Relaxed structures from a DFT study of the reaction GaH(g) → GaH* (adsorption of a growth species) on H-covered GaN(0001)

They can include metastable forms and reference structures, such as a clean host or a free molecule. Learned potentials proposed many of the starting structures, and made any amorphous part.

A slab (B3F9Ga49H19N48), relaxed in r2SCAN+rVV10 with the first 45 atoms held:
128
Lattice="11.0051 0 0 -5.5026 9.5307 0 0 0 27.5" pbc="T T F"
F 3.091 1.156 6
F 8.459 2.099 6
F -0.544 3.099 6
F -2.412 4.332 6
F 2.956 5.276 6
F 4.958 6.276 6
F 3.091 7.509 6
F -2.546 8.453 6
F -0.544 9.453 6
B 3.668 0 6.457
B -1.834 3.177 6.457
B 3.668 6.354 6.457
H 9.171 0 6.987
H 0.917 1.588 6.987
H 6.42 1.588 6.987
H 3.668 3.177 6.987
H 0.917 4.765 6.987
H 6.42 4.765 6.987
H -1.834 6.354 6.987
H -4.585 7.942 6.987
H 0.917 7.942 6.987
N 3.668 0 7.997
N 9.171 0 7.997
N 0.917 1.588 7.997
N 6.42 1.588 7.997
N -1.834 3.177 7.997
N 3.668 3.177 7.997
N 0.917 4.765 7.997
N 6.42 4.765 7.997
N -1.834 6.354 7.997
N 3.668 6.354 7.997
N -4.585 7.942 7.997
N 0.917 7.942 7.997
Ga 1.834 0 8.635
Ga 7.337 0 8.635
Ga -0.917 1.588 8.635
Ga 4.586 1.588 8.635
Ga 1.834 3.177 8.635
Ga 7.337 3.177 8.635
Ga -0.917 4.765 8.635
Ga 4.585 4.765 8.635
Ga -3.668 6.354 8.635
Ga 1.834 6.354 8.635
Ga -0.917 7.942 8.635
Ga 4.585 7.942 8.635
N -0.915 1.585 10.584
N 4.588 1.594 10.576
N 1.829 3.176 10.565
N 7.335 3.181 10.58
N -0.916 4.771 10.584
N 4.59 4.766 10.58
N -3.667 6.356 10.57
N 1.83 6.354 10.584
N -0.913 7.932 10.571
N 4.589 7.946 10.584
N -3.679 9.529 10.571
N 1.836 9.526 10.565
Ga 9.171 -0.001 11.226
Ga 0.921 1.583 11.232
Ga 6.426 1.587 11.214
Ga -1.832 3.178 11.228
Ga 3.664 3.182 11.214
Ga 0.916 4.765 11.226
Ga 6.422 4.769 11.228
Ga -1.834 6.358 11.237
Ga 3.668 6.356 11.228
Ga -4.582 7.944 11.237
Ga 0.911 7.943 11.232
Ga -1.84 9.521 11.203
N 6.433 1.58 13.145
N 3.654 3.184 13.145
N -1.843 9.516 13.136
N 0.928 1.584 13.17
N -1.832 3.178 13.201
N 0.918 4.761 13.166
N 6.422 4.77 13.173
N -1.84 6.363 13.175
N 3.669 6.356 13.201
N -4.575 7.942 13.174
N 0.907 7.949 13.17
N 3.664 9.529 13.166
Ga 4.578 1.576 13.735
Ga -0.895 1.56 13.806
Ga 1.829 3.173 13.838
Ga 7.309 3.173 13.797
Ga 4.596 4.739 13.797
Ga -0.905 4.8 13.811
Ga 1.799 6.359 13.806
Ga 4.61 7.97 13.811
Ga -3.654 9.528 13.85
Ga 1.834 9.524 13.838
Ga -3.665 6.359 13.863
Ga -0.927 7.954 13.85
N 4.59 1.597 15.621
N -0.901 1.564 15.769
N 1.834 3.174 15.768
N 7.316 3.173 15.788
N 4.593 4.746 15.788
N -0.9 4.786 15.775
N 7.333 6.348 15.778
N 1.805 6.356 15.769
N -0.924 7.948 15.778
N 4.595 7.967 15.775
N -3.66 9.528 15.778
N 1.832 9.53 15.768
Ga -1.82 3.175 16.044
Ga 3.66 6.365 16.044
Ga 3.681 0.023 16.447
Ga 6.373 1.562 16.352
Ga 3.669 3.123 16.352
Ga 9.146 0.004 16.523
Ga 0.943 1.576 16.514
Ga 0.933 4.745 16.523
Ga 6.438 4.797 16.535
Ga -1.848 6.378 16.522
Ga -4.557 7.942 16.522
Ga 0.894 7.959 16.514
H 6.033 1.522 17.983
H 3.803 2.809 17.983
H 9.145 0.03 18.074
H 0.937 1.607 18.068
H 6.396 4.723 18.084
H 0.957 4.757 18.074
H -1.829 6.342 18.073
H 6.407 7.941 18.072
H 0.924 7.969 18.068
Ga 4.287 1.074 18.574
H 4.463 1.384 20.08

A slab (B3F9Ga49H19N48), relaxed in r2SCAN+rVV10 with the first 45 atoms held:
128
Lattice="11.0051 0 0 -5.5026 9.5307 0 0 0 27.5" pbc="T T F"
F 3.091 1.156 6
F 8.459 2.099 6
F -0.544 3.099 6
F -2.412 4.332 6
F 2.956 5.276 6
F 4.958 6.276 6
F 3.091 7.509 6
F -2.546 8.453 6
F -0.544 9.453 6
B 3.668 0 6.457
B -1.834 3.177 6.457
B 3.668 6.354 6.457
H 9.171 0 6.987
H 0.917 1.588 6.987
H 6.42 1.588 6.987
H 3.668 3.177 6.987
H 0.917 4.765 6.987
H 6.42 4.765 6.987
H -1.834 6.354 6.987
H -4.585 7.942 6.987
H 0.917 7.942 6.987
N 3.668 0 7.997
N 9.171 0 7.997
N 0.917 1.588 7.997
N 6.42 1.588 7.997
N -1.834 3.177 7.997
N 3.668 3.177 7.997
N 0.917 4.765 7.997
N 6.42 4.765 7.997
N -1.834 6.354 7.997
N 3.668 6.354 7.997
N -4.585 7.942 7.997
N 0.917 7.942 7.997
Ga 1.834 0 8.635
Ga 7.337 0 8.635
Ga -0.917 1.588 8.635
Ga 4.586 1.588 8.635
Ga 1.834 3.177 8.635
Ga 7.337 3.177 8.635
Ga -0.917 4.765 8.635
Ga 4.585 4.765 8.635
Ga -3.668 6.354 8.635
Ga 1.834 6.354 8.635
Ga -0.917 7.942 8.635
Ga 4.585 7.942 8.635
N 1.833 0 10.578
N 7.332 0 10.568
N -0.917 1.586 10.584
N 4.59 1.593 10.572
N 1.838 3.179 10.564
N 7.328 3.174 10.581
N -0.916 4.773 10.582
N 4.587 4.758 10.582
N -3.664 6.352 10.565
N 1.826 6.356 10.581
N -0.912 7.938 10.572
N 4.586 7.945 10.584
Ga 3.682 0 11.225
Ga 9.162 0 11.218
Ga 0.924 1.591 11.217
Ga 6.411 1.586 11.239
Ga 3.673 3.166 11.236
Ga 9.165 3.185 11.217
Ga 0.918 4.764 11.222
Ga 6.421 4.767 11.222
Ga 3.663 6.346 11.219
Ga -1.83 6.365 11.236
Ga -4.579 7.939 11.218
Ga 0.909 7.945 11.239
N 3.687 0 13.159
N 9.16 0 13.17
N 0.928 1.602 13.157
N 6.409 1.577 13.174
N 3.669 3.158 13.171
N 9.163 3.188 13.186
N 0.921 4.762 13.16
N 6.424 4.769 13.161
N 3.66 6.343 13.188
N -1.835 6.372 13.172
N -4.575 7.928 13.157
N 0.907 7.954 13.175
Ga -0.904 1.582 13.745
Ga 4.598 7.948 13.748
Ga 1.868 0 13.784
Ga 7.314 0 13.848
Ga 1.85 3.19 13.832
Ga 7.292 3.167 13.805
Ga 4.6 4.722 13.801
Ga -0.902 4.808 13.8
Ga -3.653 6.342 13.835
Ga 1.789 6.363 13.806
Ga 4.578 1.569 13.906
Ga -0.925 7.962 13.906
N 1.805 0 15.689
N 10.082 1.594 15.749
N 7.341 0 15.788
N 4.608 1.603 15.808
N 1.841 3.18 15.778
N 7.309 3.193 15.764
N 4.606 4.742 15.755
N -0.897 4.789 15.754
N 1.806 6.337 15.766
N -3.663 6.352 15.781
N -0.896 7.928 15.808
N 4.58 7.937 15.754
Ga -1.855 3.219 16.024
Ga 3.647 6.311 16.026
Ga 0.957 1.573 16.244
Ga -4.545 7.96 16.249
Ga 9.151 0.001 16.318
Ga 6.394 1.584 16.539
Ga 3.688 3.134 16.539
Ga 0.919 4.746 16.523
Ga 6.422 4.784 16.523
Ga -1.814 6.396 16.54
Ga 0.891 7.947 16.539
Ga 3.675 0 16.892
H 9.564 0.007 18.025
H 0.755 1.328 18.007
H 6.253 8.218 18.017
H 6.59 1.624 18.08
H 3.635 3.314 18.078
H 0.886 4.719 18.073
H 6.391 4.8 18.073
H -1.865 6.213 18.078
H 1.085 7.906 18.08
Ga 0.121 0.012 18.753
H 0.089 0.013 20.28

A slab (B3F9Ga49H19N48), relaxed in r2SCAN+rVV10 with the first 45 atoms held:
128
Lattice="11.0051 0 0 -5.5026 9.5307 0 0 0 27.5" pbc="T T F"
F 3.091 1.156 6
F 8.459 2.099 6
F -0.544 3.099 6
F -2.412 4.332 6
F 2.956 5.276 6
F 4.958 6.276 6
F 3.091 7.509 6
F -2.546 8.453 6
F -0.544 9.453 6
B 3.668 0 6.457
B -1.834 3.177 6.457
B 3.668 6.354 6.457
H 9.171 0 6.987
H 0.917 1.588 6.987
H 6.42 1.588 6.987
H 3.668 3.177 6.987
H 0.917 4.765 6.987
H 6.42 4.765 6.987
H -1.834 6.354 6.987
H -4.585 7.942 6.987
H 0.917 7.942 6.987
N 3.668 0 7.997
N 9.171 0 7.997
N 0.917 1.588 7.997
N 6.42 1.588 7.997
N -1.834 3.177 7.997
N 3.668 3.177 7.997
N 0.917 4.765 7.997
N 6.42 4.765 7.997
N -1.834 6.354 7.997
N 3.668 6.354 7.997
N -4.585 7.942 7.997
N 0.917 7.942 7.997
Ga 1.834 0 8.635
Ga 7.337 0 8.635
Ga -0.917 1.588 8.635
Ga 4.586 1.588 8.635
Ga 1.834 3.177 8.635
Ga 7.337 3.177 8.635
Ga -0.917 4.765 8.635
Ga 4.585 4.765 8.635
Ga -3.668 6.354 8.635
Ga 1.834 6.354 8.635
Ga -0.917 7.942 8.635
Ga 4.585 7.942 8.635
N 4.591 1.588 10.573
N 10.087 1.584 10.581
N 1.835 3.176 10.571
N 7.331 3.176 10.582
N -0.921 4.774 10.582
N 4.59 4.765 10.581
N -3.665 6.355 10.565
N 1.829 6.361 10.582
N -0.914 7.937 10.574
N 4.589 7.948 10.582
N -3.671 9.525 10.573
N 1.832 9.529 10.565
Ga 0.918 1.573 11.217
Ga 6.418 1.583 11.233
Ga 3.681 3.169 11.217
Ga 9.168 3.179 11.22
Ga 0.913 4.772 11.209
Ga 6.426 4.771 11.225
Ga -1.836 6.367 11.241
Ga 3.668 6.358 11.22
Ga -4.58 7.941 11.233
Ga 0.906 7.95 11.241
Ga -1.831 9.526 11.228
Ga 3.66 9.528 11.225
N 9.16 0 13.165
N 0.921 1.572 13.156
N 6.422 1.573 13.164
N 3.681 3.165 13.156
N 9.166 3.181 13.193
N 0.912 4.775 13.153
N 6.426 4.775 13.165
N -1.842 6.372 13.177
N 3.667 6.36 13.193
N -4.574 7.932 13.164
N 0.906 7.958 13.177
N -1.829 9.522 13.165
Ga 1.837 3.172 13.726
Ga 10.094 1.564 13.776
Ga 7.292 3.169 13.804
Ga 4.604 4.748 13.776
Ga -0.921 4.806 13.786
Ga 1.801 6.377 13.786
Ga 4.614 7.977 13.804
Ga 4.595 1.551 13.852
Ga -3.664 6.359 13.87
Ga -0.926 7.958 13.911
Ga -3.641 9.504 13.852
Ga 1.828 9.529 13.87
N 1.839 3.169 15.665
N 7.338 0 15.786
N 4.624 1.599 15.766
N 10.086 1.579 15.772
N 7.313 3.191 15.761
N -0.899 4.776 15.775
N 4.595 4.763 15.772
N 1.816 6.343 15.775
N -3.669 6.353 15.786
N -0.908 7.927 15.811
N 4.585 7.97 15.761
N -3.697 9.502 15.766
Ga 9.15 3.185 16.034
Ga 3.672 6.376 16.034
Ga 0.946 1.556 16.235
Ga 3.682 3.135 16.233
Ga 0.933 4.737 16.299
Ga 6.412 1.573 16.531
Ga 6.451 4.793 16.53
Ga -1.845 6.411 16.543
Ga -4.568 7.942 16.531
Ga 0.873 7.981 16.543
Ga 3.629 9.518 16.53
Ga 3.661 0.013 16.916
H 1.031 1.87 17.994
H 3.364 3.215 17.998
H 1.121 4.407 18.02
H 9.239 0.037 18.076
H 6.498 1.662 18.076
H 6.355 4.725 18.076
H -1.821 6.197 18.082
H 1.046 7.855 18.082
H 6.317 7.912 18.076
Ga 1.908 3.045 18.735
H 1.904 3.046 20.262
